Relaxed structures: amorphous Al0.8Mg0.2O0.85N0.37 on 4H-SiC

The learned potential PET-MAD made the insulator by melting and quenching. DFT then relaxed each cell, the stacks only partly.

A periodic stack with two interfaces, and hydrogen caps where the channel is cut (Al45C120H24Mg11N23O56Si120), relaxed in r2SCAN:
399
Lattice="9.2284 5.328 0 -9.2284 5.328 0 0 0 44.9854" pbc="T T T"
Si -1.47 2.683 0.015
Si -3.073 5.324 0.035
Si 1.56 8.022 0.005
Si 6.16 5.363 0.061
Si -4.592 8.004 0.075
Si -1.511 8.028 0.057
C 1.549 4.484 0.544
C -3.039 1.791 0.64
C -7.661 4.466 0.591
C -4.606 4.472 0.634
C -1.517 4.475 0.646
C 4.623 4.459 0.646
C 7.722 4.482 0.591
C -6.116 7.108 0.623
C -3.043 7.121 0.629
C 0.017 7.131 0.619
C 3.103 7.139 0.605
C 0.07 1.81 0.65
Si -3.07 1.777 2.514
Si 0.017 1.78 2.512
Si -7.68 4.448 2.493
Si -4.618 4.443 2.507
Si -1.533 4.444 2.521
Si 1.536 4.446 2.487
Si 4.611 4.445 2.53
Si 7.698 4.453 2.512
Si -6.149 7.097 2.509
Si -3.071 7.101 2.528
Si 0.003 7.105 2.522
Si 3.082 7.111 2.499
C -1.538 0.888 3.142
C 1.538 0.888 3.142
C -6.152 3.552 3.142
C -3.076 3.552 3.142
C 0 3.552 3.142
C 3.076 3.552 3.142
C 6.152 3.552 3.142
C -4.614 6.216 3.142
C -1.538 6.216 3.142
C 1.538 6.216 3.142
C 4.614 6.216 3.142
C 0 8.88 3.142
Si -1.538 0.888 5.036
Si 1.538 0.888 5.036
Si -6.152 3.552 5.036
Si -3.076 3.552 5.036
Si 0 3.552 5.036
Si 3.076 3.552 5.036
Si 6.152 3.552 5.036
Si -4.614 6.216 5.036
Si -1.538 6.216 5.036
Si 1.538 6.216 5.036
Si 4.614 6.216 5.036
Si 0 8.88 5.036
C -3.076 1.776 5.666
C 0 1.776 5.666
C 3.076 1.776 5.666
C -7.69 4.44 5.666
C -4.614 4.44 5.666
C -1.538 4.44 5.666
C 1.538 4.44 5.666
C 4.614 4.44 5.666
C 7.69 4.44 5.666
C -3.076 7.104 5.666
C 0 7.104 5.666
C 3.076 7.104 5.666
Si -3.076 1.776 7.554
Si 0 1.776 7.554
Si 3.076 1.776 7.554
Si -7.69 4.44 7.554
Si -4.614 4.44 7.554
Si -1.538 4.44 7.554
Si 1.538 4.44 7.554
Si 4.614 4.44 7.554
Si 7.69 4.44 7.554
Si -3.076 7.104 7.554
Si 0 7.104 7.554
Si 3.076 7.104 7.554
C 0 0 8.178
C -4.614 2.664 8.178
C -1.538 2.664 8.178
C 1.538 2.664 8.178
C 4.614 2.664 8.178
C -6.152 5.328 8.178
C -3.076 5.328 8.178
C 0 5.328 8.178
C 3.076 5.328 8.178
C 6.152 5.328 8.178
C -1.538 7.992 8.178
C 1.538 7.992 8.178
Si 0 0 10.071
Si -4.614 2.664 10.071
Si -1.538 2.664 10.071
Si 1.538 2.664 10.071
Si 4.614 2.664 10.071
Si -6.152 5.328 10.071
Si -3.076 5.328 10.071
Si 0 5.328 10.071
Si 3.076 5.328 10.071
Si 6.152 5.328 10.071
Si -1.538 7.992 10.071
Si 1.538 7.992 10.071
C -3.076 1.776 10.702
C 0 1.776 10.702
C 3.076 1.776 10.702
C -7.69 4.44 10.702
C -4.614 4.44 10.702
C -1.538 4.44 10.702
C 1.538 4.44 10.702
C 4.614 4.44 10.702
C 7.69 4.44 10.702
C -3.076 7.104 10.702
C 0 7.104 10.702
C 3.076 7.104 10.702
H -3.076 1.776 11.772
H 0 1.776 11.772
H 3.076 1.776 11.772
H -7.69 4.44 11.772
H -4.614 4.44 11.772
H -1.538 4.44 11.772
H 1.538 4.44 11.772
H 4.614 4.44 11.772
H 7.69 4.44 11.772
H -3.076 7.104 11.772
H 0 7.104 11.772
H 3.076 7.104 11.772
H -3.076 1.776 15.632
H 0 1.776 15.632
H 3.076 1.776 15.632
H -7.69 4.44 15.632
H -4.614 4.44 15.632
H -1.538 4.44 15.632
H 1.538 4.44 15.632
H 4.614 4.44 15.632
H 7.69 4.44 15.632
H -3.076 7.104 15.632
H 0 7.104 15.632
H 3.076 7.104 15.632
C -3.076 1.776 16.702
C 0 1.776 16.702
C 3.076 1.776 16.702
C -7.69 4.44 16.702
C -4.614 4.44 16.702
C -1.538 4.44 16.702
C 1.538 4.44 16.702
C 4.614 4.44 16.702
C 7.69 4.44 16.702
C -3.076 7.104 16.702
C 0 7.104 16.702
C 3.076 7.104 16.702
Si 0 0 17.333
Si -4.614 2.664 17.333
Si -1.538 2.664 17.333
Si 1.538 2.664 17.333
Si 4.614 2.664 17.333
Si -6.152 5.328 17.333
Si -3.076 5.328 17.333
Si 0 5.328 17.333
Si 3.076 5.328 17.333
Si 6.152 5.328 17.333
Si -1.538 7.992 17.333
Si 1.538 7.992 17.333
C 0 0 19.227
C -4.614 2.664 19.227
C -1.538 2.664 19.227
C 1.538 2.664 19.227
C 4.614 2.664 19.227
C -6.152 5.328 19.227
C -3.076 5.328 19.227
C 0 5.328 19.227
C 3.076 5.328 19.227
C 6.152 5.328 19.227
C -1.538 7.992 19.227
C 1.538 7.992 19.227
Si -3.076 1.776 19.85
Si 0 1.776 19.85
Si 3.076 1.776 19.85
Si -7.69 4.44 19.85
Si -4.614 4.44 19.85
Si -1.538 4.44 19.85
Si 1.538 4.44 19.85
Si 4.614 4.44 19.85
Si 7.69 4.44 19.85
Si -3.076 7.104 19.85
Si 0 7.104 19.85
Si 3.076 7.104 19.85
C -3.076 1.776 21.738
C 0 1.776 21.738
C 3.076 1.776 21.738
C -7.69 4.44 21.738
C -4.614 4.44 21.738
C -1.538 4.44 21.738
C 1.538 4.44 21.738
C 4.614 4.44 21.738
C 7.69 4.44 21.738
C -3.076 7.104 21.738
C 0 7.104 21.738
C 3.076 7.104 21.738
Si -1.538 0.888 22.368
Si 1.538 0.888 22.368
Si -6.152 3.552 22.368
Si -3.076 3.552 22.368
Si 0 3.552 22.368
Si 3.076 3.552 22.368
Si 6.152 3.552 22.368
Si -4.614 6.216 22.368
Si -1.538 6.216 22.368
Si 1.538 6.216 22.368
Si 4.614 6.216 22.368
Si 0 8.88 22.368
C -1.538 0.888 24.262
C 1.538 0.888 24.262
C -6.152 3.552 24.262
C -3.076 3.552 24.262
C 0 3.552 24.262
C 3.076 3.552 24.262
C 6.152 3.552 24.262
C -4.614 6.216 24.262
C -1.538 6.216 24.262
C 1.538 6.216 24.262
C 4.614 6.216 24.262
C 0 8.88 24.262
Si -0.002 1.776 24.88
Si 3.065 1.773 24.887
Si -4.617 4.438 24.889
Si -1.541 4.433 24.895
Si 1.535 4.434 24.91
Si 4.603 4.443 24.897
Si -3.089 7.098 24.882
Si 0.003 7.096 24.894
Si 3.081 7.099 24.922
Si 6.148 7.099 24.897
Si -1.544 9.757 24.882
Si 1.535 9.755 24.893
C 3.025 1.745 26.749
C -0.027 1.749 26.756
C -4.629 4.424 26.774
C -1.562 4.415 26.803
C 1.504 4.414 26.814
C 4.573 4.43 26.763
C -3.122 7.078 26.765
C -0.008 7.062 26.805
C 3.077 7.086 26.834
C 6.138 7.084 26.794
C -1.565 9.718 26.782
C 1.506 9.713 26.781
Si -1.562 7.917 27.349
Si -0.025 10.617 27.315
Si -1.549 2.625 27.429
Si 1.503 2.625 27.426
Si -4.611 2.667 27.419
Si 4.523 2.651 27.387
Si -6.184 5.295 27.414
Si -3.111 5.311 27.384
Si -0.027 5.291 27.408
Si 6.103 5.296 27.402
Si 3.048 5.295 27.516
Si 1.529 7.943 27.472
O -0.044 0.092 29.003
O -1.71 7.763 29.021
N 4.468 2.707 29.089
O -4.465 2.772 29.106
N 6.183 5.222 29.136
N -6.258 5.269 29.091
O -3.077 5.259 29.082
O -0.119 5.28 29.134
O 1.548 7.809 29.108
N -1.522 2.593 29.192
N 1.436 2.555 29.192
N 2.95 5.238 29.219
Al -3.169 8.752 29.609
Al -7.722 6.076 29.71
Al 7.676 6.063 29.827
Al -2.952 3.546 29.987
Al 2.91 3.487 30.041
Al 0.028 3.491 30.11
Mg -4.697 6.226 30.124
Mg 4.485 6.247 30.189
Al -1.362 6.266 30.238
Al 1.586 6.301 30.288
Mg 3.009 8.872 30.254
O 1.434 4.404 31.11
O -1.858 4.662 31.097
O 2.935 7.068 31.22
O -3.036 8.015 31.164
O -7.803 5.698 31.42
O -3.416 2.342 31.471
N 7.799 5.436 31.543
N -0.181 6.993 31.455
N -5.056 4.847 31.637
O -0.443 2.615 31.689
N 3.36 2.531 31.826
Mg -1.343 8.71 32.02
O 4.894 5.151 32.07
Al 0.025 0.921 32.408
Al 4.985 3.32 32.398
Al -6.294 6.034 32.414
Al 6.354 6.093 32.386
Al -4.169 3.634 32.538
Al -1.223 3.941 32.634
Al 1.706 3.599 32.783
Mg 3.237 6.258 32.992
Al 0.193 6.515 33.194
O 1.183 1.987 33.434
N 0.168 4.659 33.545
O -2.71 3.712 33.64
O -2.902 8.458 33.581
O 1.645 7.369 33.73
O 2.885 4.466 33.825
O 4.204 7.987 33.819
O -0.097 10.51 33.906
O -6.665 5.175 34.063
O 6.642 6.353 34.175
Al 2.541 8.72 34.392
Al -3.455 2.472 34.757
O -0.924 6.667 34.774
Al 1.316 1.012 34.885
Al -2.311 7.784 35.092
Al 7.891 5.292 35.166
Al -0.17 5.041 35.325
Al 2.754 4.172 35.554
O 2.423 2.291 35.752
O -0.096 0.908 36.138
O 2.48 8.568 36.112
O 4.282 4.937 36.16
O -3.567 7.164 36.163
N -2.039 9.274 36.195
O -0.933 3.83 36.43
N 1.375 5.055 36.413
N -3.838 2.552 36.502
Al 5.42 3.716 36.964
Mg 1.72 7.001 37.142
Al -5.434 3.577 37.28
Al 2.846 1.756 37.418
Al -2.389 3.319 37.385
Al 4.661 6.291 37.365
Al 0.549 3.901 37.597
Al -3.746 6.206 37.664
N -5.528 5.444 37.785
Al -0.282 1.165 37.909
O 4.073 2.92 37.919
Mg -1.175 8.532 37.951
O -2.931 4.752 38.112
N 1.231 2.236 38.289
N 3.458 7.315 38.33
O 5.54 5.052 38.372
O 0.253 7.321 38.353
N -1.675 2.19 38.649
O -0.437 10.226 38.692
O -2.798 7.329 38.753
O -0.065 4.629 39.12
Mg 4.528 3.7 39.708
Al 0.24 6.277 39.716
Mg -5.731 5.175 39.822
Mg 6.453 6.123 39.782
Al -1.169 3.441 39.91
Al 1.567 2.198 40.134
Al 3.245 7.234 40.17
Al -0.032 10.229 40.374
Al -2.827 6.862 40.464
O -7.68 5.754 40.616
O 1.727 6.223 40.726
N 3.024 2.95 40.891
O 4.634 6.168 40.851
O 0.103 2.728 41.026
N -5.855 3.551 41.007
O -2.265 4.153 41.045
O -1.059 6.643 40.958
O -3.148 8.576 40.987
O 7.877 5.802 41.131
O -4.318 5.996 41.094
O 0.414 8.836 41.301
Mg 2.087 4.481 41.936
Al 1.985 9.456 42.097
Al -4.559 4.355 42.218
Al -0.551 1.556 42.297
Al -0.106 7.428 42.319
Al -5.839 7.181 42.354
Al 6.176 3.573 42.644
Al -1.61 4.413 42.626
Al 4.657 6.402 42.584
N -6.063 5.371 43.13
O -0.192 5.558 43.249
O 0.155 0.246 43.323
N -4.455 2.735 43.261
O 1.932 2.733 43.317
O 5.988 5.237 43.337
O 3.251 5.455 43.3
O 1.366 8.045 43.337
O -1.563 8.098 43.337
N -1.297 2.794 43.35
O -3.05 5.202 43.363
O -4.469 8.007 43.375
Si 0.064 0.076 44.946
Si -4.552 2.72 44.935
Si 1.611 2.688 44.929
Si -6.119 5.344 44.88
Si -0.011 5.373 44.96
Si 3.107 5.378 44.961

A periodic stack with two interfaces, and hydrogen caps where the channel is cut (Al45C120H24Mg11N23O56Si120), relaxed in r2SCAN:
399
Lattice="9.2284 5.328 0 -9.2284 5.328 0 0 0 45.3796" pbc="T T T"
Si 4.646 2.686 0.002
Si 3.09 5.318 0.003
Si 1.562 2.675 0.078
Si -9.172 5.343 0.095
Si -0.03 5.333 0.063
Si -1.51 7.982 0.093
C -4.601 4.449 0.531
C -3.066 1.804 0.576
C -1.546 4.446 0.631
C 1.534 4.462 0.628
C 4.635 4.455 0.603
C -6.113 7.12 0.644
C -3.062 7.124 0.649
C 3.116 7.092 0.606
C 1.583 9.74 0.577
C -1.505 9.775 0.627
C 0.02 1.78 0.675
C 0.011 7.101 0.673
Si -3.082 1.785 2.479
Si 0 1.775 2.538
Si -4.613 4.437 2.465
Si -1.545 4.44 2.517
Si 1.537 4.446 2.524
Si 4.615 4.445 2.505
Si 7.695 4.443 2.526
Si -6.14 7.102 2.517
Si -3.078 7.105 2.527
Si 0.004 7.103 2.539
Si 3.09 7.102 2.494
Si 1.553 9.758 2.497
C -1.538 0.888 3.142
C 1.538 0.888 3.142
C -6.152 3.552 3.142
C -3.076 3.552 3.142
C 0 3.552 3.142
C 3.076 3.552 3.142
C 6.152 3.552 3.142
C -4.614 6.216 3.142
C -1.538 6.216 3.142
C 1.538 6.216 3.142
C 4.614 6.216 3.142
C 0 8.88 3.142
Si -1.538 0.888 5.036
Si 1.538 0.888 5.036
Si -6.152 3.552 5.036
Si -3.076 3.552 5.036
Si 0 3.552 5.036
Si 3.076 3.552 5.036
Si 6.152 3.552 5.036
Si -4.614 6.216 5.036
Si -1.538 6.216 5.036
Si 1.538 6.216 5.036
Si 4.614 6.216 5.036
Si 0 8.88 5.036
C -3.076 1.776 5.666
C 0 1.776 5.666
C 3.076 1.776 5.666
C -7.69 4.44 5.666
C -4.614 4.44 5.666
C -1.538 4.44 5.666
C 1.538 4.44 5.666
C 4.614 4.44 5.666
C 7.69 4.44 5.666
C -3.076 7.104 5.666
C 0 7.104 5.666
C 3.076 7.104 5.666
Si -3.076 1.776 7.554
Si 0 1.776 7.554
Si 3.076 1.776 7.554
Si -7.69 4.44 7.554
Si -4.614 4.44 7.554
Si -1.538 4.44 7.554
Si 1.538 4.44 7.554
Si 4.614 4.44 7.554
Si 7.69 4.44 7.554
Si -3.076 7.104 7.554
Si 0 7.104 7.554
Si 3.076 7.104 7.554
C 0 0 8.178
C -4.614 2.664 8.178
C -1.538 2.664 8.178
C 1.538 2.664 8.178
C 4.614 2.664 8.178
C -6.152 5.328 8.178
C -3.076 5.328 8.178
C 0 5.328 8.178
C 3.076 5.328 8.178
C 6.152 5.328 8.178
C -1.538 7.992 8.178
C 1.538 7.992 8.178
Si 0 0 10.071
Si -4.614 2.664 10.071
Si -1.538 2.664 10.071
Si 1.538 2.664 10.071
Si 4.614 2.664 10.071
Si -6.152 5.328 10.071
Si -3.076 5.328 10.071
Si 0 5.328 10.071
Si 3.076 5.328 10.071
Si 6.152 5.328 10.071
Si -1.538 7.992 10.071
Si 1.538 7.992 10.071
C -3.076 1.776 10.702
C 0 1.776 10.702
C 3.076 1.776 10.702
C -7.69 4.44 10.702
C -4.614 4.44 10.702
C -1.538 4.44 10.702
C 1.538 4.44 10.702
C 4.614 4.44 10.702
C 7.69 4.44 10.702
C -3.076 7.104 10.702
C 0 7.104 10.702
C 3.076 7.104 10.702
H -3.076 1.776 11.772
H 0 1.776 11.772
H 3.076 1.776 11.772
H -7.69 4.44 11.772
H -4.614 4.44 11.772
H -1.538 4.44 11.772
H 1.538 4.44 11.772
H 4.614 4.44 11.772
H 7.69 4.44 11.772
H -3.076 7.104 11.772
H 0 7.104 11.772
H 3.076 7.104 11.772
H -3.076 1.776 15.632
H 0 1.776 15.632
H 3.076 1.776 15.632
H -7.69 4.44 15.632
H -4.614 4.44 15.632
H -1.538 4.44 15.632
H 1.538 4.44 15.632
H 4.614 4.44 15.632
H 7.69 4.44 15.632
H -3.076 7.104 15.632
H 0 7.104 15.632
H 3.076 7.104 15.632
C -3.076 1.776 16.702
C 0 1.776 16.702
C 3.076 1.776 16.702
C -7.69 4.44 16.702
C -4.614 4.44 16.702
C -1.538 4.44 16.702
C 1.538 4.44 16.702
C 4.614 4.44 16.702
C 7.69 4.44 16.702
C -3.076 7.104 16.702
C 0 7.104 16.702
C 3.076 7.104 16.702
Si 0 0 17.333
Si -4.614 2.664 17.333
Si -1.538 2.664 17.333
Si 1.538 2.664 17.333
Si 4.614 2.664 17.333
Si -6.152 5.328 17.333
Si -3.076 5.328 17.333
Si 0 5.328 17.333
Si 3.076 5.328 17.333
Si 6.152 5.328 17.333
Si -1.538 7.992 17.333
Si 1.538 7.992 17.333
C 0 0 19.227
C -4.614 2.664 19.227
C -1.538 2.664 19.227
C 1.538 2.664 19.227
C 4.614 2.664 19.227
C -6.152 5.328 19.227
C -3.076 5.328 19.227
C 0 5.328 19.227
C 3.076 5.328 19.227
C 6.152 5.328 19.227
C -1.538 7.992 19.227
C 1.538 7.992 19.227
Si -3.076 1.776 19.85
Si 0 1.776 19.85
Si 3.076 1.776 19.85
Si -7.69 4.44 19.85
Si -4.614 4.44 19.85
Si -1.538 4.44 19.85
Si 1.538 4.44 19.85
Si 4.614 4.44 19.85
Si 7.69 4.44 19.85
Si -3.076 7.104 19.85
Si 0 7.104 19.85
Si 3.076 7.104 19.85
C -3.076 1.776 21.738
C 0 1.776 21.738
C 3.076 1.776 21.738
C -7.69 4.44 21.738
C -4.614 4.44 21.738
C -1.538 4.44 21.738
C 1.538 4.44 21.738
C 4.614 4.44 21.738
C 7.69 4.44 21.738
C -3.076 7.104 21.738
C 0 7.104 21.738
C 3.076 7.104 21.738
Si -1.538 0.888 22.368
Si 1.538 0.888 22.368
Si -6.152 3.552 22.368
Si -3.076 3.552 22.368
Si 0 3.552 22.368
Si 3.076 3.552 22.368
Si 6.152 3.552 22.368
Si -4.614 6.216 22.368
Si -1.538 6.216 22.368
Si 1.538 6.216 22.368
Si 4.614 6.216 22.368
Si 0 8.88 22.368
C -1.538 0.888 24.262
C 1.538 0.888 24.262
C -6.152 3.552 24.262
C -3.076 3.552 24.262
C 0 3.552 24.262
C 3.076 3.552 24.262
C 6.152 3.552 24.262
C -4.614 6.216 24.262
C -1.538 6.216 24.262
C 1.538 6.216 24.262
C 4.614 6.216 24.262
C 0 8.88 24.262
Si -0.005 1.786 24.875
Si 3.075 1.774 24.909
Si -4.625 4.435 24.886
Si -1.534 4.432 24.89
Si 1.538 4.436 24.899
Si 4.609 4.439 24.897
Si -3.076 7.111 24.877
Si -0.004 7.102 24.901
Si 3.07 7.103 24.892
Si 6.154 7.099 24.909
Si -1.544 9.757 24.899
Si 1.536 9.764 24.877
C -3.097 7.109 26.735
C -0.019 1.795 26.752
C 3.063 1.768 26.84
C -4.645 4.423 26.782
C -1.549 4.421 26.778
C 1.529 4.423 26.798
C 4.59 4.434 26.782
C -0.015 7.095 26.789
C 3.052 7.112 26.779
C 6.146 7.08 26.821
C -1.557 9.745 26.799
C 1.513 9.771 26.753
Si -0.034 0.024 27.293
Si -3.104 5.334 27.285
Si 1.512 2.648 27.406
Si -6.177 5.309 27.444
Si -0.015 5.321 27.42
Si 3.064 5.337 27.441
Si 6.131 5.279 27.428
Si -4.606 7.99 27.402
Si 1.502 8.005 27.398
Si 4.6 7.973 27.392
Si -1.548 2.644 27.477
Si -1.569 7.955 27.497
O 0.084 0.195 28.938
O -3.05 5.349 28.916
O 1.374 2.723 29.125
O -6.335 5.224 29.066
O 6.071 5.196 29.072
O 4.538 7.847 29.051
O -4.436 8.01 29.051
N -1.488 2.654 29.237
N -0.009 5.293 29.19
N 2.987 5.4 29.164
N -1.589 7.79 29.186
N 1.477 8.074 29.186
Al -7.813 4.565 29.738
Al 1.563 4.435 29.791
Al -1.65 4.488 29.788
Al 3.075 7.181 29.81
Al -0.06 7.118 29.885
Al 0.038 1.724 30.055
Al -2.944 6.878 30.079
Mg 6.034 6.965 30.089
Al 5.089 4.081 30.209
O -8.4 5.423 31.165
N -2.283 5.471 31.224
O 4.882 5.447 31.276
O 1.764 4.452 31.525
O 3.062 7.6 31.531
N -3.714 7.922 31.483
O 0.144 7.078 31.604
O -0.017 2.536 31.687
N -3.028 2.415 31.987
O 2.737 1.695 32.14
Mg 1.76 6.282 32.238
Al -3.03 4.262 32.345
Al -4.821 6.616 32.337
O -4.736 4.769 32.612
Al 1.64 3.096 32.659
Al -7.635 5.748 32.703
Al 5.331 6.244 32.729
Mg -1.04 6.063 32.796
Al -1.397 2.554 32.876
Al 3.469 8.578 32.959
Al -3.112 8.341 33.189
O -7.214 4.189 33.394
N -1.613 4.258 33.643
O 6.09 4.72 33.608
O 1.002 1.707 33.826
O -4.354 7.234 33.953
O -1.597 7.719 34.003
O 2.269 4.133 34.087
O 1.27 6.76 34.078
N 4.148 7.003 34.115
Mg 0.394 8.521 34.078
N -1.858 1.635 34.422
Al 7.169 5.2 34.939
Al 2.568 5.913 34.865
Al -0.109 1.44 35.163
Al 5.652 7.313 35.224
N -0.279 10.236 35.244
Al -1.529 3.939 35.466
Al 1.775 3.539 35.712
Al -4.713 7.222 35.676
Al -1.808 7.372 35.823
N 0.043 3.03 36.157
O -3.348 8.245 36.151
O 2.865 2.207 36.264
N -1.795 5.598 36.326
O 6.107 5.779 36.327
N -3.141 3.153 36.538
N 2.038 5.214 36.514
O -4.744 5.706 36.579
Al 0.517 9.695 36.82
N -0.392 8.023 36.863
Mg 0.114 5.944 37.05
O -6.99 4.107 37.157
Al -3.287 4.89 37.155
Al -6.483 5.849 37.367
O 0.862 0.807 37.551
Al -2.751 1.698 37.684
Mg 5.664 4.226 37.682
Al 0.223 2.469 38
Al 2.366 4.762 38.279
O -1.42 2.381 38.582
O 3.957 4.196 38.598
Al -0.929 7.975 38.595
Mg 2.248 8.201 38.77
O 5.933 5.899 38.908
O -5.794 6.059 39.004
O -3.26 5.027 39.066
N 1.148 3.634 39.162
O -0.759 6.202 39.167
O 2.122 6.254 39.241
N -2.7 8.194 39.152
O -5.066 2.99 39.399
O 0.419 8.736 39.38
Mg 4.29 2.535 39.534
Al -4.971 4.701 39.782
Mg 4.155 6.253 39.78
Al -2.431 6.478 39.862
Mg -2.388 3.335 39.997
Al 0.388 5.294 40.303
Mg 6.625 4.744 40.399
Al 1.814 3.084 40.894
O -0.997 4.273 41.123
Al 0.455 8.579 41.135
O -2.414 1.962 41.431
N 3.538 2.599 41.432
O -4.726 4.939 41.482
O 4.784 5.381 41.504
O 2.11 8.965 41.453
O -1.012 9.541 41.513
O 0.617 1.91 41.626
O 1.631 4.783 41.563
O -2.793 6.721 41.558
O 0.09 6.818 41.638
Al -0.943 2.754 42.108
Al 3.979 4.063 42.55
Al -4.589 6.526 42.469
Al -5.776 3.894 42.58
Al 5.609 6.678 42.62
Al -1.518 6.388 42.803
Al 1.393 6.021 42.882
Al 1.468 1.073 43.008
Al -1.399 9.766 43.182
N -6.168 5.502 43.545
N 4.558 7.965 43.463
O 4.69 2.735 43.704
O 2.983 5.182 43.694
N 6.328 5.325 43.655
O -2.961 5.643 43.73
O 1.581 7.602 43.75
O -1.36 2.738 43.766
O -9.137 5.35 43.768
O -0.122 5.476 43.769
O -1.434 8.029 43.782
O 1.568 2.59 43.856
Si -4.606 2.666 45.194
Si -6.125 5.37 45.297
Si 6.183 5.36 45.349
Si -1.5 2.676 45.367
Si -3.058 5.363 45.355
Si 1.566 7.916 45.355
